Relaxed structures from a DFT study of these cases:
- an inhibitor layer of 1,2,4-triazole (bound by triazole → C2H3N3*) on bare W(110)
- a full inhibitor layer of 1,2,4-triazole (bound by triazole → C2H3N3*) on bare W(110)

They can include metastable forms and reference structures, such as a clean host or a free molecule. Learned potentials proposed many of the starting structures, and made any amorphous part.

A slab (C6H9N9W84), relaxed in r2SCAN+rVV10 with the first 42 atoms held:
108
Lattice="12.9382 0 0 -5.9863 11.47 0 0 0 25" pbc="T T F"
W 3.862 0.273 6
W 11.586 0.819 6
W 6.373 1.365 6
W 1.159 1.912 6
W 8.883 2.458 6
W 3.669 3.004 6
W -1.545 3.55 6
W 6.179 4.096 6
W 0.965 4.643 6
W 8.69 5.189 6
W 3.476 5.735 6
W -1.738 6.281 6
W 5.986 6.827 6
W 0.772 7.374 6
W 8.497 7.92 6
W 3.283 8.466 6
W -1.931 9.012 6
W 5.793 9.558 6
W 0.579 10.104 6
W -4.635 10.651 6
W 3.09 11.197 6
W 0 0 8.235
W 7.724 0.546 8.235
W 2.51 1.092 8.235
W 10.235 1.639 8.235
W 5.021 2.185 8.235
W -0.193 2.731 8.235
W 7.531 3.277 8.235
W 2.317 3.823 8.235
W 10.042 4.37 8.235
W 4.828 4.916 8.235
W -0.386 5.462 8.235
W 7.338 6.008 8.235
W 2.124 6.554 8.235
W -3.09 7.101 8.235
W 4.635 7.647 8.235
W -0.579 8.193 8.235
W 7.145 8.739 8.235
W 1.931 9.285 8.235
W -3.283 9.832 8.235
W 4.441 10.378 8.235
W -0.772 10.924 8.235
W 1.169 1.877 10.442
W 3.65 3.017 10.446
W 3.464 5.739 10.431
W 3.106 11.199 10.45
W 3.864 0.275 10.51
W 11.572 0.848 10.452
W 6.373 1.372 10.519
W 8.887 2.454 10.482
W -1.544 3.57 10.481
W 6.166 4.084 10.497
W 0.964 4.614 10.454
W 8.674 5.209 10.477
W -1.752 6.255 10.508
W 5.992 6.84 10.485
W 0.763 7.354 10.466
W 8.514 7.946 10.51
W 3.289 8.463 10.454
W -1.918 8.994 10.474
W 5.793 9.579 10.454
W 0.584 10.11 10.477
W -4.637 10.63 10.493
W 0.003 0.005 12.628
W 2.313 3.791 12.572
W 7.332 6.072 12.637
W 2.166 6.508 12.592
W 4.628 7.691 12.599
W -0.499 8.171 12.602
W 1.969 9.222 12.592
W 4.433 10.386 12.6
W 7.78 0.509 12.667
W 2.468 1.122 12.685
W 10.216 1.585 12.672
W 4.903 2.186 12.737
W -0.22 2.709 12.661
W 7.556 3.271 12.721
W 9.97 4.317 12.724
W 4.806 4.929 12.671
W -3.156 9.847 12.735
W -0.692 10.854 12.726
W -0.249 5.507 12.787
W -3.079 7.091 12.788
W 7.026 8.698 12.831
N 11.015 3.04 13.96
N 6.478 4.774 13.959
N -4.248 11.124 13.972
N 6.322 2.556 14.347
N 6.446 0.186 14.355
N -2.85 5.664 14.378
N -3.265 8.5 14.391
C 5.665 3.802 14.543
C -5.344 10.588 14.63
C 5.673 1.338 14.651
C -0.827 3.512 14.675
C -1.494 5.923 14.72
C 8.328 8.23 14.746
N -0.559 4.911 14.754
N 7.385 9.215 14.86
H 0.72 11.078 15.145
H 9.441 5.566 15.157
H -2.604 8.574 15.161
H 7.058 11.215 15.346
H -1.302 6.751 15.404
H 8.139 7.37 15.388
H -0.476 2.935 15.53
H 5.151 3.985 15.489
H 5.069 1.323 15.556
